Relaxed structures: P63/mmc AuSn(10-11) on P63/mmc Ho(0001)

3 cells of AuSn(10-11) on 8 of Ho(0001), with [11-2-3] along [11-20]; the film is strained by +3.1% and −0.8% in the plane and −1.3% along its normal. The learned potential PET-MAD placed the film on the substrate, for up to three pairs of terminations. DFT then relaxed up to 6 Å on each side of the interface, with the rest of the substrate held and the rest of the film rigid, and the same atoms of each slab alone.

The strained slab of P63/mmc AuSn(10-11) alone (24 Au and 24 Sn atoms), relaxed in r2SCAN+rVV10:
48
Lattice="-7.1894 0 0 3.5947 -12.4524 0 0 0 24" pbc="T T F"
Au -0.83 -10.492 6.838
Au -2.028 -6.341 6.836
Au -3.227 -2.189 6.835
Sn 1.567 -9.611 7.396
Sn 0.369 -5.46 7.395
Sn -0.83 -1.31 7.395
Au -3.403 -11.201 7.745
Au -4.601 -7.049 7.745
Au -5.8 -2.9 7.744
Sn -2.289 -8.661 8.142
Sn -3.486 -4.51 8.141
Sn -4.686 -0.36 8.142
Au 1.554 -11.981 9.328
Au 0.357 -7.828 9.328
Au -0.842 -3.678 9.328
Sn -3.191 -11.15 10.627
Sn -4.389 -6.999 10.627
Sn -5.587 -2.848 10.627
Au -1.96 -8.52 10.919
Au -3.159 -4.368 10.919
Au -4.357 -0.217 10.92
Sn 0.474 -10.053 11.081
Sn -0.725 -5.902 11.082
Sn -1.923 -1.752 11.082
Au -4.284 -9.258 12.413
Au -5.482 -5.107 12.413
Au -6.68 -0.957 12.413
Sn -1.836 -8.452 13.77
Sn -3.034 -4.301 13.77
Sn -4.232 -0.15 13.77
Au 0.591 -9.967 13.978
Au -0.607 -5.816 13.978
Au -1.805 -1.666 13.978
Sn 2.996 -11.496 14.165
Sn 1.798 -7.345 14.165
Sn 0.599 -3.194 14.165
Au -1.787 -10.701 15.537
Au -2.985 -6.551 15.537
Au -4.183 -2.4 15.537
Sn 0.622 -9.867 16.841
Sn -0.576 -5.716 16.841
Sn -1.774 -1.565 16.841
Au 2.809 -11.476 16.944
Au 1.611 -7.325 16.944
Au 0.413 -3.174 16.944
Sn -3.17 -8.864 17.212
Sn -4.369 -4.713 17.212
Sn -5.567 -0.562 17.212

The interface (24 Au, 40 Ho and 24 Sn atoms), relaxed in r2SCAN+rVV10:
88
Lattice="-7.1894 0 0 3.5947 -12.4524 0 0 0 38.4" pbc="T T F"
Ho -1.797 -11.428 7.16
Ho 1.798 -11.428 7.16
Ho -3.594 -8.315 7.16
Ho 0 -8.315 7.16
Ho -5.392 -5.202 7.16
Ho -1.797 -5.202 7.16
Ho -3.594 -2.088 7.16
Ho 0 -2.088 7.16
Ho -3.594 -10.38 9.917
Ho 0.001 -10.38 9.917
Ho -1.797 -7.267 9.917
Ho 1.798 -7.267 9.917
Ho -3.594 -4.154 9.917
Ho 0.001 -4.154 9.917
Ho -5.391 -1.041 9.917
Ho -1.797 -1.041 9.917
Ho -1.797 -11.415 12.79
Ho 1.797 -11.415 12.79
Ho -3.595 -8.302 12.79
Ho 0 -8.302 12.79
Ho -5.392 -5.189 12.79
Ho -1.797 -5.189 12.79
Ho -3.595 -2.075 12.79
Ho 0 -2.075 12.79
Ho -3.561 -10.404 15.506
Ho -1.83 -7.267 15.537
Ho -0.021 -10.42 15.583
Ho 1.802 -7.335 15.564
Ho 0.005 -4.254 15.596
Ho -3.676 -4.156 15.616
Ho -1.793 -1.16 15.553
Ho -5.413 -1.023 15.617
Ho 1.889 -11.444 18.149
Ho -0.054 -8.249 18.299
Ho -3.507 -8.358 18.357
Ho -1.903 -5.055 18.367
Ho 0.078 -2.239 18.407
Ho -3.599 -1.904 18.482
Ho -1.782 -11.34 18.572
Ho -5.395 -5.405 18.635
Au -4.032 -10.523 20.627
Au -2.817 -6.502 20.7
Au -1.61 -2.278 20.721
Sn 0.507 -12.101 20.8
Sn 1.781 -7.931 20.78
Sn -4.039 -3.826 20.83
Sn -1.619 -9.034 20.992
Sn -0.385 -4.89 21.03
Sn -6.466 -0.631 21.034
Au 0.922 -9.936 22.512
Au -5.114 -5.765 22.491
Au -3.854 -1.639 22.555
Sn -3.834 -10.689 23.652
Sn -2.669 -6.527 23.66
Sn -1.407 -2.388 23.686
Au -1.495 -9.158 23.787
Au -0.298 -5.01 23.825
Au -6.263 -0.848 23.804
Sn -0.266 -11.795 24.231
Sn 0.921 -7.646 24.217
Sn -5.071 -3.495 24.23
Au -3.695 -8.431 25.461
Au -2.497 -4.28 25.461
Au -1.298 -0.129 25.461
Sn -1.222 -9.23 26.767
Sn -0.024 -5.08 26.767
Sn -6.015 -0.929 26.767
Au 0.003 -11.868 27.002
Au 1.201 -7.717 27.002
Au -4.79 -3.566 27.002
Sn 2.404 -10.344 27.22
Sn -3.587 -6.193 27.22
Sn -2.389 -2.042 27.22
Au -2.347 -11.137 28.504
Au -1.149 -6.986 28.504
Au 0.049 -2.835 28.504
Sn 0.271 -11.977 29.754
Sn 1.469 -7.827 29.754
Sn -4.522 -3.676 29.754
Au 2.589 -10.413 30.114
Au -3.403 -6.262 30.114
Au -2.204 -2.111 30.114
Sn -2.35 -8.835 30.396
Sn -1.152 -4.685 30.396
Sn 0.046 -0.534 30.396
Au 0.043 -9.656 31.123
Au 1.241 -5.506 31.123
Au -4.75 -1.355 31.123

The strained slab of P63/mmc AuSn(10-11) alone (24 Au and 24 Sn atoms), relaxed in r2SCAN+rVV10:
48
Lattice="-7.1894 0 0 3.5947 -12.4524 0 0 0 24" pbc="T T F"
Sn 1.133 -12.159 6.779
Sn -4.862 -8.013 6.779
Sn -3.664 -3.861 6.775
Au -3.595 -10.548 7.061
Sn -1.391 -8.943 7.141
Au -2.401 -6.399 7.062
Sn -0.197 -4.793 7.139
Au -1.203 -2.247 7.063
Sn -6.188 -0.644 7.141
Au 0.987 -9.882 8.444
Au -5.007 -5.731 8.438
Au -3.807 -1.581 8.436
Sn -3.812 -10.723 9.82
Sn -2.616 -6.571 9.821
Sn -1.417 -2.42 9.821
Au -1.417 -9.179 9.981
Au -0.22 -5.027 9.98
Au -6.21 -0.879 9.981
Sn -0.189 -11.786 10.198
Sn 1.009 -7.633 10.199
Sn -4.982 -3.483 10.196
Au -3.722 -8.477 11.565
Au -2.524 -4.326 11.565
Au -1.325 -0.176 11.565
Sn -1.249 -9.277 12.871
Sn -0.051 -5.126 12.871
Sn -6.042 -0.975 12.871
Au -0.024 -11.914 13.106
Au 1.174 -7.763 13.106
Au -4.817 -3.613 13.106
Sn 2.377 -10.39 13.324
Sn -3.614 -6.24 13.324
Sn -2.416 -2.089 13.324
Au -2.374 -11.184 14.608
Au -1.176 -7.033 14.608
Au 0.022 -2.882 14.608
Sn 0.244 -12.024 15.858
Sn 1.442 -7.873 15.858
Sn -4.549 -3.722 15.858
Au 2.562 -10.46 16.218
Au -3.43 -6.309 16.218
Au -2.231 -2.158 16.218
Sn -2.377 -8.882 16.5
Sn -1.179 -4.731 16.5
Sn 0.019 -0.58 16.5
Au 0.016 -9.703 17.227
Au 1.214 -5.552 17.227
Au -4.777 -1.401 17.227
